Relaxed structures from a DFT study of the reaction O-Ti(OiPr)3* + H2O → O-Ti(OH)(OiPr)2* + iPrOH (co-reactant's ligand exchange; following O-H* + Ti(OiPr)4 → O-Ti(OiPr)3* + iPrOH; the grafted Ti is bonded to one O and one OH of the surface) on amorphous InGaZnO4 with 6.9 OH per nm²

They can include metastable forms and reference structures, such as a clean host or a free molecule. Learned potentials proposed many of the starting structures, and made any amorphous part.

A slab (C9Ga12H36In12O59TiZn12), relaxed in r2SCAN+rVV10 with the first 49 atoms held:
141
Lattice="10.829 0 0 0.3179 10.7511 0 0 0 30" pbc="T T F"
H 6.159 1.301 6.038
H 9.985 6.903 6
O 6.706 1.677 6.732
H 1.831 8.44 6.737
O 10.09 6.826 6.95
O 8.868 9.608 7.05
H 6.772 5.285 7.134
O 2.513 8.651 7.381
H 3.297 10.146 7.561
Zn 3.717 7.121 7.902
Zn 6.086 3.032 8.03
O 6.423 4.947 7.963
O 2.601 5.678 8.016
In 7.698 0.346 8.124
Zn 0.766 6.134 8.088
Ga 9.493 8.29 8.071
O 3.888 10.652 8.162
O 5.386 7.717 8.442
O 4.489 2.702 9.114
O 0.259 7.92 9.051
O 1.716 3.176 9.243
Zn 1.709 9.127 9.236
Ga 4.83 9.322 9.173
O 7.258 2.042 9.269
In 2.622 1.39 9.402
H 9.552 5.044 9.396
O 10.501 5.272 9.447
O 6.345 10.305 9.376
O 8.415 7.617 9.45
In 3.377 4.463 9.578
In 6.727 6.307 9.645
O 9.246 10.389 9.787
O 0.994 0.127 9.881
O 3.435 8.629 10.243
In 5.629 1.426 10.6
O 8.09 4.944 10.619
O 4.987 5.459 10.582
Ga 10.218 0.599 10.681
O 9.913 2.411 10.734
Zn 8.079 2.971 10.749
In 10.23 7.105 10.838
In 7.68 9.351 10.783
In 0.573 3.853 10.89
O 3.678 0.929 11.12
O 2.184 5.177 11.183
Zn 4.381 7.154 11.381
O 6.287 7.765 11.385
O 6.467 2.804 11.964
Zn 2.419 8.977 11.968
O 0.567 8.508 11.873
O 6.582 0.073 11.97
O 1.535 2.366 12.13
O 10.392 5.536 12.212
Zn 5.652 4.565 12.312
Ga 8.67 4.973 12.437
O 8.772 8.32 12.434
O 9.956 0.347 12.518
Ga 2.895 1.188 12.861
O 3.302 7.309 12.899
Ga 7.13 7.543 13.069
Ga 10.284 9.341 13.078
O 8.908 3.315 13.228
O 7.176 5.716 13.225
In 2.3 5.425 13.283
O 3.07 10.1 13.321
In 10.749 2.174 13.461
In 6.545 1.27 13.588
O 4.265 4.617 13.722
O 4.459 1.658 13.833
Zn 4.106 8.597 14.149
O 6.017 8.446 14.215
O 1.624 1.313 14.456
O 0.973 4.051 14.547
Ga 4.718 3.216 14.795
O 1.311 6.554 14.816
O 10.84 9.624 14.807
O 7.467 0.039 15.022
O 6.591 2.918 15.022
Ga 8.389 3.341 15.036
H 1.833 7.291 15.213
Zn 1.923 10.271 15.176
O 9.734 2.094 15.441
O 8.453 7.934 15.453
Ga 7.106 9.181 15.525
H 6.048 6.218 15.624
Zn 9.258 0.29 15.732
O 9.077 4.883 15.695
O 2.871 8.632 15.677
Ga 0.181 5.324 15.774
In 1.567 2.563 16.083
Zn 10.325 8.396 16.203
O 3.681 3.023 16.333
O 6.469 6.209 16.493
H 3.276 8.392 16.534
Ga 8.419 6.405 16.56
H 4.036 2.228 16.82
O 10.326 6.669 16.919
O 1.499 0.653 17.041
O 6.201 9.155 17.118
O 0.841 4.164 17.228
H 2.846 5.848 17.178
O 10.05 10.037 17.335
H 5.074 10.699 17.388
H 0.708 0.381 17.531
H 3.262 0.413 17.554
O 4.191 0.714 17.593
O 4.155 7.319 17.697
H 0.168 4.009 17.899
Ti 5.95 7.597 17.971
H 9.406 9.944 18.043
C 3.268 6.277 18.097
H 4.828 4.786 18.233
O 7.782 6.798 18.353
H 1.645 7.678 18.371
C 4.019 5.189 18.846
H 10.067 5.462 18.932
C 2.154 6.888 18.927
H 3.347 4.363 19.086
H 10.099 7.978 19.146
H 1.412 6.132 19.182
H 8.612 4.533 19.404
C 8.451 6.675 19.62
C 9.25 5.385 19.651
H 6.175 10.638 19.67
H 4.43 5.588 19.778
H 2.564 7.312 19.847
O 5.891 8.008 19.752
C 9.302 7.9 19.888
H 8.674 8.793 19.862
H 4.188 9.159 19.853
H 7.653 6.63 20.366
C 5.087 8.946 20.452
H 9.672 5.223 20.645
C 5.87 10.235 20.636
H 9.76 7.839 20.878
H 4.942 0.238 21.138
H 6.759 10.045 21.243
H 4.136 7.397 21.622
C 4.672 8.333 21.779
H 4.025 9.015 22.335
H 5.558 8.124 22.382

A slab (C9Ga12H36In12O59TiZn12), relaxed in r2SCAN+rVV10 with the first 49 atoms held:
141
Lattice="10.829 0 0 0.3179 10.7511 0 0 0 30" pbc="T T F"
H 6.159 1.301 6.038
H 9.985 6.903 6
O 6.706 1.677 6.732
H 1.831 8.44 6.737
O 10.09 6.826 6.95
O 8.868 9.608 7.05
H 6.772 5.285 7.134
O 2.513 8.651 7.381
H 3.297 10.146 7.561
Zn 3.717 7.121 7.902
Zn 6.086 3.032 8.03
O 6.423 4.947 7.963
O 2.601 5.678 8.016
In 7.698 0.346 8.124
Zn 0.766 6.134 8.088
Ga 9.493 8.29 8.071
O 3.888 10.652 8.162
O 5.386 7.717 8.442
O 4.489 2.702 9.114
O 0.259 7.92 9.051
O 1.716 3.176 9.243
Zn 1.709 9.127 9.236
Ga 4.83 9.322 9.173
O 7.258 2.042 9.269
In 2.622 1.39 9.402
H 9.552 5.044 9.396
O 10.501 5.272 9.447
O 6.345 10.305 9.376
O 8.415 7.617 9.45
In 3.377 4.463 9.578
In 6.727 6.307 9.645
O 9.246 10.389 9.787
O 0.994 0.127 9.881
O 3.435 8.629 10.243
In 5.629 1.426 10.6
O 8.09 4.944 10.619
O 4.987 5.459 10.582
Ga 10.218 0.599 10.681
O 9.913 2.411 10.734
Zn 8.079 2.971 10.749
In 10.23 7.105 10.838
In 7.68 9.351 10.783
In 0.573 3.853 10.89
O 3.678 0.929 11.12
O 2.184 5.177 11.183
Zn 4.381 7.154 11.381
O 6.287 7.765 11.385
O 6.467 2.804 11.964
Zn 2.419 8.977 11.968
O 0.567 8.509 11.871
O 6.584 0.073 11.971
O 1.534 2.363 12.129
O 10.392 5.536 12.211
Zn 5.653 4.565 12.309
Ga 8.671 4.974 12.436
O 8.773 8.319 12.433
O 9.954 0.346 12.518
Ga 2.894 1.186 12.861
O 3.3 7.308 12.898
Ga 7.13 7.543 13.066
Ga 10.285 9.34 13.077
O 8.908 3.315 13.226
O 7.176 5.717 13.223
In 2.297 5.425 13.284
O 3.073 10.097 13.324
In 10.748 2.173 13.46
In 6.543 1.27 13.59
O 4.263 4.618 13.717
O 4.457 1.66 13.835
O 6.017 8.45 14.209
Zn 4.104 8.589 14.154
O 1.621 1.31 14.455
O 0.974 4.05 14.545
Ga 4.718 3.221 14.793
O 1.308 6.551 14.821
O 10.843 9.624 14.806
O 7.458 0.042 15.032
O 6.591 2.922 15.019
Ga 8.389 3.344 15.033
H 1.831 7.29 15.217
Zn 1.928 10.269 15.179
O 9.73 2.093 15.437
O 8.459 7.946 15.459
Ga 7.102 9.179 15.524
H 6.063 6.22 15.601
Zn 9.257 0.288 15.726
O 9.076 4.887 15.689
O 2.866 8.622 15.678
Ga 0.179 5.322 15.776
In 1.572 2.563 16.078
Zn 10.332 8.397 16.204
O 3.681 3.033 16.33
O 6.478 6.221 16.472
H 3.256 8.351 16.533
Ga 8.413 6.41 16.557
H 4.042 2.246 16.825
O 10.32 6.669 16.923
O 1.526 0.654 17.044
O 6.173 9.142 17.107
O 0.816 4.147 17.229
H 2.969 5.65 17.177
O 10.074 10.046 17.331
H 5.09 10.74 17.398
H 0.736 0.378 17.532
H 3.283 0.454 17.57
O 4.213 0.755 17.613
O 4.151 7.24 17.661
H 0.118 3.971 17.868
Ti 5.929 7.601 17.977
C 3.365 6.126 18.084
H 9.443 9.957 18.05
H 5.057 4.778 18.201
O 7.759 6.794 18.354
H 1.62 7.361 18.393
C 4.229 5.118 18.828
C 2.22 6.631 18.939
H 10.041 5.461 18.965
H 3.642 4.24 19.1
H 10.111 7.959 19.105
H 1.564 5.804 19.214
H 8.577 4.561 19.468
H 3.593 9.471 19.473
C 8.435 6.709 19.619
C 9.223 5.413 19.687
H 4.622 5.567 19.746
O 5.859 8.141 19.717
H 2.61 7.096 19.845
C 9.307 7.929 19.842
H 8.697 8.833 19.768
H 5.979 10.183 19.757
H 7.643 6.698 20.373
C 5.559 9.368 20.365
C 4.055 9.561 20.457
H 9.648 5.277 20.684
H 9.753 7.906 20.839
H 3.824 10.55 20.856
H 3.618 8.806 21.115
H 7.292 9.247 21.657
C 6.212 9.372 21.737
H 5.814 8.552 22.34
H 6.01 10.312 22.255

A slab (C9Ga12H36In12O59TiZn12), relaxed in r2SCAN+rVV10 with the first 49 atoms held:
141
Lattice="10.829 0 0 0.3179 10.7511 0 0 0 30" pbc="T T F"
H 6.159 1.301 6.038
H 9.985 6.903 6
O 6.706 1.677 6.732
H 1.831 8.44 6.737
O 10.09 6.826 6.95
O 8.868 9.608 7.05
H 6.772 5.285 7.134
O 2.513 8.651 7.381
H 3.297 10.146 7.561
Zn 3.717 7.121 7.902
Zn 6.086 3.032 8.03
O 6.423 4.947 7.963
O 2.601 5.678 8.016
In 7.698 0.346 8.124
Zn 0.766 6.134 8.088
Ga 9.493 8.29 8.071
O 3.888 10.652 8.162
O 5.386 7.717 8.442
O 4.489 2.702 9.114
O 0.259 7.92 9.051
O 1.716 3.176 9.243
Zn 1.709 9.127 9.236
Ga 4.83 9.322 9.173
O 7.258 2.042 9.269
In 2.622 1.39 9.402
H 9.552 5.044 9.396
O 10.501 5.272 9.447
O 6.345 10.305 9.376
O 8.415 7.617 9.45
In 3.377 4.463 9.578
In 6.727 6.307 9.645
O 9.246 10.389 9.787
O 0.994 0.127 9.881
O 3.435 8.629 10.243
In 5.629 1.426 10.6
O 8.09 4.944 10.619
O 4.987 5.459 10.582
Ga 10.218 0.599 10.681
O 9.913 2.411 10.734
Zn 8.079 2.971 10.749
In 10.23 7.105 10.838
In 7.68 9.351 10.783
In 0.573 3.853 10.89
O 3.678 0.929 11.12
O 2.184 5.177 11.183
Zn 4.381 7.154 11.381
O 6.287 7.765 11.385
O 6.467 2.804 11.964
Zn 2.419 8.977 11.968
O 0.561 8.516 11.869
O 6.558 0.066 11.975
O 1.532 2.354 12.115
O 10.395 5.524 12.206
Zn 5.677 4.589 12.287
Ga 8.678 4.96 12.438
O 8.77 8.315 12.426
O 9.941 0.351 12.515
Ga 2.877 1.184 12.846
O 3.303 7.322 12.9
Ga 7.137 7.536 13.089
Ga 10.272 9.342 13.077
O 8.893 3.29 13.23
O 7.186 5.702 13.214
In 2.298 5.439 13.273
O 3.074 10.107 13.31
In 10.75 2.169 13.45
In 6.61 1.288 13.573
O 4.27 4.615 13.667
O 4.457 1.65 13.884
Zn 4.089 8.62 14.198
O 5.995 8.337 14.266
O 1.641 1.31 14.448
O 0.931 4.031 14.529
Ga 4.748 3.258 14.768
O 1.282 6.542 14.778
O 10.833 9.632 14.798
O 7.511 0.011 14.962
O 6.599 2.916 15.035
Ga 8.404 3.342 15.045
H 4.444 0.526 15.061
H 1.796 7.293 15.187
Zn 1.915 10.265 15.196
O 8.408 7.943 15.433
O 9.756 2.097 15.459
Ga 7.021 9.224 15.546
H 6.049 6.383 15.645
O 4.951 10.474 15.627
Zn 9.263 0.283 15.73
O 9.074 4.891 15.68
Ga 0.17 5.335 15.746
O 2.733 8.546 15.657
In 1.462 2.536 16.082
Zn 10.275 8.406 16.178
O 3.615 3.11 16.256
O 6.451 6.186 16.503
Ga 8.405 6.416 16.541
H 3.202 8.397 16.5
H 4.819 10.697 16.556
H 3.75 3.776 16.94
O 10.316 6.678 16.899
O 1.462 0.649 17.018
H 2.833 6.028 17.108
O 0.907 4.215 17.212
O 6.505 9.06 17.312
O 9.996 10.027 17.345
H 0.692 0.377 17.538
O 4.216 7.413 17.668
H 0.29 4.131 17.947
C 3.27 6.424 18.038
H 9.281 9.911 17.978
Ti 6.032 7.537 18.054
H 4.79 4.881 18.243
H 1.708 7.895 18.302
O 7.805 6.602 18.388
C 3.936 5.285 18.801
H 10.2 5.46 18.898
C 2.167 7.073 18.855
H 3.221 4.481 18.994
H 1.383 6.351 19.084
H 10.072 7.944 19.105
H 4.019 9.64 19.271
H 8.835 4.416 19.396
C 9.413 5.311 19.639
C 8.524 6.541 19.628
H 5.517 10.461 19.743
H 4.313 5.64 19.764
H 2.578 7.465 19.788
H 8.62 8.674 19.847
O 5.901 7.802 19.861
C 9.302 7.821 19.867
C 4.673 9.874 20.113
H 7.756 6.445 20.402
H 9.87 5.176 20.621
H 9.784 7.797 20.847
C 5.181 8.601 20.774
H 4.111 10.481 20.827
H 4.317 8.012 21.122
H 6.926 9.503 21.66
C 6.071 8.898 21.971
H 6.445 7.971 22.408
H 5.519 9.447 22.737

A slab (C9Ga12H36In12O59TiZn12), relaxed in r2SCAN+rVV10 with the first 49 atoms held:
141
Lattice="10.829 0 0 0.3179 10.7511 0 0 0 30" pbc="T T F"
H 6.159 1.301 6.038
H 9.985 6.903 6
O 6.706 1.677 6.732
H 1.832 8.44 6.737
O 10.09 6.826 6.95
O 8.868 9.608 7.05
H 6.772 5.285 7.134
O 2.513 8.651 7.381
H 3.297 10.146 7.561
Zn 3.717 7.121 7.902
Zn 6.086 3.032 8.03
O 6.423 4.947 7.963
O 2.601 5.678 8.016
In 7.698 0.346 8.124
Zn 0.766 6.134 8.088
Ga 9.493 8.29 8.071
O 3.888 10.652 8.162
O 5.386 7.717 8.442
O 4.489 2.702 9.114
O 0.259 7.92 9.051
O 1.716 3.176 9.243
Zn 1.709 9.127 9.236
Ga 4.83 9.322 9.173
O 7.258 2.042 9.269
In 2.622 1.39 9.402
H 9.552 5.044 9.396
O 10.501 5.272 9.447
O 8.415 7.617 9.45
O 6.345 10.305 9.376
In 3.377 4.463 9.578
In 6.727 6.307 9.645
O 9.246 10.39 9.787
O 0.994 0.127 9.881
O 3.435 8.628 10.243
In 5.629 1.426 10.6
O 8.09 4.944 10.619
O 4.987 5.459 10.582
Ga 10.218 0.599 10.681
O 9.913 2.411 10.734
Zn 8.079 2.971 10.749
In 10.23 7.105 10.838
In 7.68 9.351 10.783
In 0.573 3.853 10.89
O 3.678 0.929 11.12
O 2.184 5.177 11.183
Zn 4.381 7.154 11.381
O 6.286 7.765 11.385
O 6.467 2.804 11.964
Zn 2.419 8.978 11.968
O 0.567 8.508 11.873
O 6.581 0.072 11.97
O 1.535 2.364 12.129
O 10.392 5.536 12.212
Zn 5.655 4.565 12.31
Ga 8.671 4.974 12.436
O 8.773 8.32 12.432
O 9.955 0.347 12.518
Ga 2.894 1.187 12.861
O 3.301 7.31 12.898
Ga 7.13 7.545 13.071
Ga 10.283 9.341 13.076
O 8.908 3.316 13.226
O 7.177 5.717 13.224
In 2.3 5.424 13.282
O 3.072 10.098 13.325
In 10.748 2.175 13.46
In 6.542 1.267 13.59
O 4.265 4.619 13.719
O 4.457 1.66 13.833
O 6.015 8.443 14.219
Zn 4.106 8.594 14.151
O 1.623 1.311 14.453
O 0.971 4.048 14.541
Ga 4.719 3.22 14.792
O 1.324 6.546 14.826
O 10.843 9.625 14.805
O 7.463 0.035 15.023
O 6.59 2.917 15.021
Ga 8.388 3.339 15.032
H 1.843 7.284 15.224
Zn 1.926 10.268 15.174
O 9.731 2.091 15.438
O 8.454 7.935 15.441
Ga 7.102 9.177 15.534
H 6.034 6.252 15.637
Zn 9.255 0.287 15.728
O 9.073 4.881 15.694
O 2.877 8.628 15.686
Ga 0.181 5.32 15.771
In 1.573 2.561 16.078
Zn 10.324 8.396 16.196
O 3.684 3.033 16.332
O 6.465 6.233 16.501
Ga 8.414 6.408 16.548
H 3.277 8.398 16.547
H 4.043 2.237 16.814
O 10.324 6.669 16.909
O 1.51 0.65 17.037
O 6.219 9.156 17.137
O 0.833 4.154 17.224
H 2.98 5.744 17.171
O 10.047 10.033 17.333
H 5.112 10.71 17.398
H 0.722 0.379 17.532
H 3.288 0.407 17.521
O 4.211 0.724 17.557
O 4.178 7.294 17.735
H 0.148 3.985 17.879
Ti 5.966 7.606 18.01
H 9.395 9.94 18.034
C 3.337 6.204 18.103
H 4.976 4.807 18.311
H 1.592 7.468 18.288
O 7.801 6.799 18.35
C 4.119 5.164 18.888
H 10.098 5.457 18.9
C 2.155 6.748 18.883
H 3.489 4.3 19.105
H 1.476 5.938 19.151
H 10.119 7.965 19.164
H 8.642 4.512 19.337
C 9.277 5.358 19.611
C 8.475 6.646 19.61
H 4.468 5.587 19.836
H 2.503 7.238 19.795
O 5.909 8.015 19.776
C 9.325 7.865 19.908
H 8.696 8.759 19.907
H 4.388 10.192 19.867
H 7.681 6.579 20.357
H 9.693 5.17 20.603
C 4.915 9.944 20.788
H 5.868 10.478 20.785
H 9.787 7.779 20.894
H 4.19 7.928 20.866
C 5.159 8.448 20.886
H 4.323 10.293 21.636
H 6.046 6.985 22.209
C 5.892 8.065 22.162
H 6.867 8.557 22.194
H 5.321 8.37 23.041

A slab (C9Ga12H34In12O58TiZn12), relaxed in r2SCAN+rVV10 with the first 49 atoms held:
138
Lattice="10.829 0 0 0.3179 10.7511 0 0 0 30" pbc="T T F"
H 6.159 1.301 6.038
H 9.985 6.903 6
O 6.706 1.677 6.732
H 1.832 8.44 6.737
O 10.09 6.826 6.95
O 8.868 9.608 7.05
H 6.772 5.285 7.134
O 2.513 8.651 7.381
H 3.297 10.146 7.561
Zn 3.717 7.121 7.902
Zn 6.086 3.032 8.03
O 6.423 4.947 7.963
O 2.601 5.678 8.016
In 7.698 0.346 8.124
Zn 0.766 6.134 8.088
Ga 9.493 8.29 8.071
O 3.888 10.652 8.162
O 5.386 7.717 8.442
O 4.489 2.702 9.114
O 0.259 7.92 9.051
O 1.716 3.176 9.243
Zn 1.709 9.127 9.236
Ga 4.83 9.322 9.173
O 7.258 2.042 9.269
In 2.622 1.39 9.402
H 9.552 5.044 9.396
O 10.501 5.272 9.447
O 8.415 7.617 9.45
O 6.345 10.305 9.376
In 3.377 4.463 9.578
In 6.727 6.307 9.645
O 9.246 10.39 9.787
O 0.994 0.127 9.881
O 3.435 8.628 10.243
In 5.629 1.426 10.6
O 8.09 4.944 10.619
O 4.987 5.459 10.582
Ga 10.218 0.599 10.681
O 9.913 2.411 10.734
Zn 8.079 2.971 10.749
In 10.23 7.105 10.838
In 7.68 9.351 10.783
In 0.573 3.853 10.89
O 3.678 0.929 11.12
O 2.184 5.177 11.183
Zn 4.381 7.154 11.381
O 6.286 7.765 11.385
O 6.467 2.804 11.964
Zn 2.419 8.978 11.968
O 0.567 8.507 11.872
O 6.579 0.071 11.983
O 1.528 2.354 12.119
O 10.401 5.545 12.214
Zn 5.677 4.568 12.283
Ga 8.681 4.98 12.433
O 8.772 8.32 12.439
O 9.953 0.343 12.517
Ga 2.882 1.191 12.863
O 3.288 7.316 12.893
Ga 7.129 7.544 13.06
Ga 10.288 9.339 13.077
O 8.913 3.318 13.202
O 7.191 5.719 13.227
In 2.309 5.423 13.28
O 3.058 10.105 13.324
In 10.744 2.172 13.46
In 6.489 1.226 13.626
O 4.289 4.648 13.673
O 4.417 1.682 13.893
O 5.989 8.433 14.172
Zn 4.083 8.595 14.153
O 1.628 1.323 14.453
O 0.956 4.039 14.523
Ga 4.74 3.271 14.775
O 10.804 9.621 14.817
O 1.363 6.534 14.854
O 6.589 2.914 15.004
Ga 8.384 3.335 15.002
O 7.313 0 15.147
Zn 1.888 10.289 15.202
H 1.875 7.248 15.294
O 9.68 2.047 15.405
H 6.139 6.158 15.549
O 8.397 7.945 15.531
Ga 6.969 9.106 15.594
Zn 9.154 0.259 15.722
O 9.102 4.864 15.657
O 2.884 8.662 15.718
Ga 0.187 5.318 15.75
In 1.57 2.554 16.086
Zn 10.282 8.404 16.226
O 3.638 3.274 16.291
O 6.5 6.046 16.438
Ga 8.416 6.358 16.543
H 3.347 8.682 16.563
H 3.724 4.071 16.835
O 10.315 6.659 16.904
O 1.464 0.671 17.022
O 5.867 8.776 17.014
O 0.872 4.188 17.201
O 10.021 10.056 17.34
H 0.65 0.432 17.491
H 0.257 4.088 17.934
Ti 5.913 7.305 18.035
H 9.407 9.969 18.074
O 4.314 6.403 18.177
H 1.639 6.74 18.155
O 7.777 6.609 18.371
H 2.595 4.418 18.809
H 2.435 8.192 18.798
H 10.229 5.545 19.006
C 2.183 7.149 19.01
H 6.875 10.454 19.017
H 10.048 7.982 19.069
H 5.123 10.59 19.082
C 3.437 6.345 19.299
H 8.854 4.491 19.46
C 3.141 4.891 19.627
C 8.484 6.612 19.622
C 9.401 5.404 19.703
O 5.88 8.063 19.684
H 8.567 8.759 19.701
C 6.019 10.474 19.695
H 4.069 4.343 19.8
C 9.246 7.911 19.806
H 1.513 7.135 19.874
H 3.957 6.796 20.152
H 5.795 0.589 20.353
H 7.712 6.538 20.394
H 2.527 4.82 20.528
C 5.94 9.198 20.517
H 9.807 5.306 20.712
H 9.69 7.956 20.803
H 3.814 9.283 20.86
H 6.848 9.108 21.133
C 4.733 9.202 21.444
H 4.694 8.281 22.028
H 4.782 10.048 22.132

A slab (C6Ga12H28In12O58TiZn12), relaxed in r2SCAN+rVV10 with the first 49 atoms held:
129
Lattice="10.829 0 0 0.3179 10.7511 0 0 0 30" pbc="T T F"
H 6.159 1.301 6.038
H 9.985 6.903 6
O 6.706 1.677 6.732
H 1.831 8.44 6.737
O 10.09 6.826 6.95
O 8.868 9.608 7.05
H 6.772 5.285 7.134
O 2.513 8.651 7.381
H 3.297 10.146 7.561
Zn 3.717 7.121 7.902
Zn 6.086 3.032 8.03
O 6.423 4.947 7.963
O 2.601 5.678 8.016
In 7.698 0.346 8.124
Zn 0.766 6.134 8.088
Ga 9.493 8.29 8.071
O 3.888 10.652 8.162
O 5.386 7.717 8.442
O 4.489 2.702 9.114
O 0.259 7.92 9.051
O 1.716 3.176 9.243
Zn 1.709 9.127 9.236
Ga 4.83 9.322 9.173
O 7.258 2.042 9.269
In 2.622 1.39 9.402
H 9.552 5.044 9.396
O 10.501 5.272 9.447
O 6.345 10.305 9.376
O 8.415 7.617 9.45
In 3.377 4.463 9.578
In 6.727 6.307 9.645
O 9.246 10.389 9.787
O 0.994 0.127 9.881
O 3.435 8.629 10.243
In 5.629 1.426 10.6
O 8.09 4.944 10.619
O 4.987 5.459 10.582
Ga 10.218 0.599 10.681
O 9.913 2.411 10.734
Zn 8.079 2.971 10.749
In 10.23 7.105 10.838
In 7.68 9.351 10.783
In 0.573 3.853 10.89
O 3.678 0.929 11.12
O 2.184 5.177 11.183
Zn 4.381 7.154 11.381
O 6.287 7.765 11.385
O 6.467 2.804 11.964
Zn 2.419 8.977 11.968
O 0.569 8.499 11.877
O 6.594 0.076 11.984
O 1.526 2.359 12.127
O 10.405 5.546 12.211
Zn 5.661 4.553 12.271
Ga 8.685 4.98 12.432
O 8.774 8.322 12.438
O 9.969 0.335 12.519
Ga 2.88 1.192 12.863
O 3.297 7.312 12.905
Ga 7.126 7.564 13.056
Ga 10.297 9.332 13.088
O 8.93 3.319 13.187
O 7.186 5.73 13.223
In 2.282 5.437 13.28
O 3.043 10.115 13.313
In 10.754 2.16 13.476
In 6.487 1.189 13.648
O 4.308 4.683 13.706
O 4.423 1.684 13.881
O 5.977 8.477 14.133
Zn 4.061 8.623 14.164
O 1.647 1.343 14.47
O 1.018 4.06 14.549
Ga 4.76 3.261 14.772
O 1.264 6.614 14.793
O 10.772 9.624 14.837
O 6.613 2.895 14.977
Ga 8.406 3.327 14.989
H 6.505 5.737 15.014
Zn 1.838 10.329 15.233
O 7.561 10.724 15.226
H 1.824 7.279 15.253
O 9.658 2.01 15.381
H 4.229 5.945 15.501
O 8.395 7.933 15.533
O 9.191 4.844 15.608
Ga 6.933 9.049 15.615
Zn 9.106 0.24 15.743
O 2.828 8.713 15.7
Ga 0.234 5.343 15.779
O 6.617 5.796 15.979
In 1.655 2.596 16.1
O 3.687 3.327 16.297
Zn 10.271 8.4 16.26
O 4.059 6.068 16.449
Ga 8.439 6.31 16.485
H 3.677 4.274 16.58
H 3.262 8.676 16.559
O 1.452 0.726 17.038
O 10.292 6.652 16.959
O 5.795 8.507 16.956
O 0.988 4.26 17.209
Ti 5.566 6.784 17.382
O 9.996 10.055 17.363
H 0.64 0.525 17.524
H 0.484 4.252 18.027
O 7.429 6.351 18.127
H 9.372 9.974 18.089
H 2.158 6.551 18.321
H 3.392 4.387 18.857
O 4.738 6.744 18.974
H 9.377 8.053 19.042
H 9.798 5.625 19.171
C 2.38 6.897 19.333
H 2.437 7.987 19.33
H 7.723 8.7 19.282
C 7.895 6.561 19.466
C 8.455 7.963 19.623
H 8.503 4.498 19.663
C 3.658 4.777 19.842
C 8.921 5.495 19.811
C 3.693 6.296 19.813
H 1.558 6.597 19.988
H 4.631 4.373 20.125
H 7.012 6.449 20.104
H 2.916 4.424 20.562
H 8.691 8.168 20.669
H 3.917 6.669 20.822
H 9.235 5.59 20.853

A slab (C6Ga12H28In12O58TiZn12), relaxed in r2SCAN+rVV10 with the first 49 atoms held:
129
Lattice="10.829 0 0 0.3179 10.7511 0 0 0 30" pbc="T T F"
H 6.159 1.301 6.038
H 9.985 6.903 6
O 6.706 1.677 6.732
H 1.831 8.44 6.737
O 10.09 6.826 6.95
O 8.868 9.608 7.05
H 6.772 5.285 7.134
O 2.513 8.651 7.381
H 3.297 10.146 7.561
Zn 3.717 7.121 7.902
Zn 6.086 3.032 8.03
O 6.423 4.947 7.963
O 2.601 5.678 8.016
In 7.698 0.346 8.124
Zn 0.766 6.134 8.088
Ga 9.493 8.29 8.071
O 3.888 10.652 8.162
O 5.386 7.717 8.442
O 4.489 2.702 9.114
O 0.259 7.92 9.051
O 1.716 3.176 9.243
Zn 1.709 9.127 9.236
Ga 4.83 9.322 9.173
O 7.258 2.042 9.269
In 2.622 1.39 9.402
H 9.552 5.044 9.396
O 10.501 5.272 9.447
O 6.345 10.305 9.376
O 8.415 7.617 9.45
In 3.377 4.463 9.578
In 6.727 6.307 9.645
O 9.246 10.389 9.787
O 0.994 0.127 9.881
O 3.435 8.629 10.243
In 5.629 1.426 10.6
O 8.09 4.944 10.619
O 4.987 5.459 10.582
Ga 10.218 0.599 10.681
O 9.913 2.411 10.734
Zn 8.079 2.971 10.749
In 10.23 7.105 10.838
In 7.68 9.351 10.783
In 0.573 3.853 10.89
O 3.678 0.929 11.12
O 2.184 5.177 11.183
Zn 4.381 7.154 11.381
O 6.287 7.765 11.385
O 6.467 2.804 11.964
Zn 2.419 8.977 11.968
O 0.569 8.499 11.877
O 6.595 0.076 11.983
O 1.526 2.359 12.127
O 10.405 5.546 12.212
Zn 5.659 4.551 12.27
Ga 8.685 4.98 12.431
O 8.774 8.322 12.439
O 9.969 0.334 12.518
Ga 2.879 1.191 12.863
O 3.298 7.31 12.906
Ga 7.125 7.566 13.056
Ga 10.297 9.331 13.088
O 8.931 3.32 13.187
O 7.185 5.731 13.221
In 2.279 5.439 13.28
O 3.041 10.114 13.313
In 10.754 2.158 13.476
In 6.487 1.187 13.649
O 4.308 4.68 13.706
O 4.423 1.681 13.881
O 5.975 8.48 14.133
Zn 4.058 8.62 14.17
O 1.646 1.344 14.47
O 1.023 4.063 14.55
Ga 4.76 3.257 14.773
O 1.259 6.621 14.793
O 10.77 9.625 14.838
O 6.614 2.893 14.977
Ga 8.407 3.327 14.989
H 6.53 5.722 14.986
Zn 1.835 10.332 15.234
O 7.56 10.724 15.227
H 1.828 7.273 15.259
O 9.659 2.009 15.38
H 4.247 5.907 15.431
O 8.391 7.933 15.534
O 9.196 4.841 15.608
Ga 6.93 9.05 15.618
Zn 9.105 0.241 15.744
O 2.833 8.726 15.711
Ga 0.238 5.345 15.781
O 6.627 5.779 15.953
In 1.654 2.597 16.101
O 3.688 3.324 16.299
Zn 10.268 8.401 16.261
O 4.066 6.067 16.373
Ga 8.442 6.308 16.482
H 3.669 4.273 16.572
H 3.281 8.715 16.564
O 1.449 0.729 17.039
O 10.29 6.653 16.96
O 5.788 8.504 16.955
O 0.992 4.263 17.211
Ti 5.56 6.768 17.332
O 9.992 10.054 17.364
H 0.639 0.527 17.528
H 0.485 4.258 18.027
O 7.415 6.347 18.11
H 2.149 6.912 18.135
H 9.369 9.973 18.091
O 4.676 6.637 18.897
H 3.453 4.993 18.956
H 9.343 8.056 19.052
H 9.768 5.627 19.183
C 2.314 6.793 19.206
H 7.683 8.695 19.275
C 3.563 5.965 19.461
C 7.86 6.557 19.456
H 1.432 6.304 19.629
C 8.414 7.961 19.622
H 8.472 4.496 19.657
H 2.42 7.779 19.666
C 8.884 5.494 19.813
H 6.968 6.442 20.082
H 8.636 8.164 20.671
H 9.185 5.588 20.858
C 3.824 5.735 20.939
H 4.735 5.152 21.083
H 2.993 5.195 21.396
H 3.94 6.694 21.45
